Relaxed structures: F-43m CdS(110) on P213 ZrOS(110)

2 cells of CdS(110) on 1 of ZrOS(110), with [001] along [001]; the film is strained by −2.6% and −2.6% in the plane and +2.9% along its normal. The learned potential PET-MAD placed the film on the substrate, for up to three pairs of terminations. DFT then relaxed up to 6 Å on each side of the interface, with the rest of the substrate held and the rest of the film rigid, and the same atoms of each slab alone.

The interface (22 Cd, 20 O, 42 S and 20 Zr atoms), relaxed in r2SCAN+rVV10:
104
Lattice="5.708 0 0 0 8.0724 0 0 0 56" pbc="T T F"
S 5.125 6.307 6.759
S 0.274 2.587 7.252
O 2.346 5.165 7.53
Zr 4.727 0.52 7.778
O 3.213 1.991 8.071
Zr 3.85 4.045 8.09
Zr 1.07 5.971 8.802
O 0.639 8.054 8.8
Zr 1.822 1.511 9.505
O 5.167 4.804 9.467
S 3.314 7.425 9.556
S 2.386 4.021 10.199
S 5.21 2.026 10.806
O 2.308 1.268 11.521
Zr 4.704 4.633 11.514
S 0.479 6.715 11.516
Zr 3.876 0 12.089
O 3.394 6.054 12.281
O 0.54 4.036 12.771
Zr 1.022 2.018 12.963
O 5.168 0.764 13.535
S 3.327 3.367 13.535
Zr 1.832 5.482 13.535
S 2.381 0 14.204
S 5.235 6.054 14.885
Zr 4.686 0.572 15.553
S 0.473 2.687 15.553
O 2.314 5.291 15.553
Zr 3.876 4.036 16.126
O 3.394 2.018 16.317
O 0.54 0 16.808
Zr 1.022 6.054 16.999
Zr 1.832 1.446 17.571
O 5.168 4.8 17.571
S 3.327 7.404 17.571
S 2.381 4.036 18.24
S 5.235 2.018 18.921
O 2.314 1.254 19.59
Zr 4.686 4.609 19.59
S 0.473 6.723 19.59
Zr 3.876 0 20.162
O 3.394 6.054 20.353
O 0.54 4.036 20.844
Zr 1.023 2.019 21.013
O 5.159 0.774 21.599
S 3.325 3.372 21.597
Zr 1.834 5.486 21.627
S 2.373 0.003 22.297
S 5.244 6.091 22.932
Zr 4.689 0.534 23.616
S 0.52 2.644 23.572
O 2.308 5.311 23.654
Zr 3.917 4.065 24.173
O 3.483 2.014 24.393
O 0.43 0.006 25.004
Zr 1.011 6.017 25.134
Zr 1.794 1.519 25.486
O 5.259 4.724 25.477
S 3.213 7.516 25.807
S 2.466 3.946 26.296
S 0.35 1.914 27.66
Cd 4.698 4.122 27.728
S 0.497 6.154 27.844
Cd 4.545 7.983 27.951
Cd 1.707 2.111 29.822
S 3.319 4.038 29.897
S 3.2 0.085 30.021
Cd 1.828 6.055 29.961
S 0.442 2.07 32.017
S 0.408 6.075 32.05
Cd 4.662 0.052 32.072
Cd 4.61 4.055 32.05
S 3.268 0.037 34.172
Cd 1.765 2.054 34.173
S 3.268 4.073 34.172
Cd 1.765 6.09 34.173
Cd 4.619 0.036 36.306
S 0.414 2.055 36.305
Cd 4.619 4.072 36.306
S 0.414 6.091 36.305
S 3.268 0.037 38.438
Cd 1.765 2.054 38.439
S 3.268 4.073 38.438
Cd 1.765 6.09 38.439
Cd 4.619 0.036 40.572
S 0.414 2.055 40.571
Cd 4.619 4.072 40.572
S 0.414 6.091 40.571
S 3.268 0.037 42.704
Cd 1.765 2.054 42.705
S 3.268 4.073 42.704
Cd 1.765 6.09 42.705
Cd 4.667 0.046 44.781
Cd 4.667 4.082 44.781
S 0.461 2.065 44.871
S 0.461 6.101 44.871
S 3.271 0.057 46.886
S 3.271 4.094 46.886
Cd 1.772 2.075 47.083
Cd 1.772 6.111 47.083
Cd 5.054 0.06 48.588
Cd 5.054 4.096 48.588
S 0.552 2.078 49.265
S 0.552 6.114 49.265

The strained slab of F-43m CdS(110) alone (22 Cd and 22 S atoms), relaxed in r2SCAN+rVV10:
44
Lattice="5.708 0 0 0 8.0724 0 0 0 35.84" pbc="T T F"
S 0.567 2.06 7.093
S 0.567 6.096 7.093
Cd 5.068 0.042 7.77
Cd 5.068 4.079 7.77
Cd 1.786 2.057 9.276
Cd 1.786 6.093 9.276
S 3.285 0.039 9.473
S 3.285 4.076 9.473
S 0.475 2.047 11.488
S 0.475 6.083 11.488
Cd 4.681 0.028 11.576
Cd 4.681 4.064 11.576
S 3.282 0.019 13.653
Cd 1.779 2.036 13.654
S 3.282 4.055 13.653
Cd 1.779 6.072 13.654
Cd 4.633 0.018 15.787
S 0.428 2.037 15.786
Cd 4.633 4.054 15.787
S 0.428 6.073 15.786
S 3.282 0.019 17.919
Cd 1.779 2.036 17.92
S 3.282 4.055 17.919
Cd 1.779 6.072 17.92
Cd 4.633 0.018 20.053
S 0.428 2.037 20.052
Cd 4.633 4.054 20.053
S 0.428 6.073 20.052
S 3.282 0.019 22.186
Cd 1.779 2.036 22.186
S 3.282 4.055 22.186
Cd 1.779 6.072 22.186
Cd 4.681 0.028 24.262
Cd 4.681 4.064 24.262
S 0.475 2.047 24.353
S 0.475 6.083 24.353
S 3.285 0.039 26.367
S 3.285 4.075 26.367
Cd 1.786 2.057 26.564
Cd 1.786 6.093 26.564
Cd 5.068 0.042 28.069
Cd 5.068 4.078 28.069
S 0.566 2.06 28.747
S 0.566 6.096 28.747
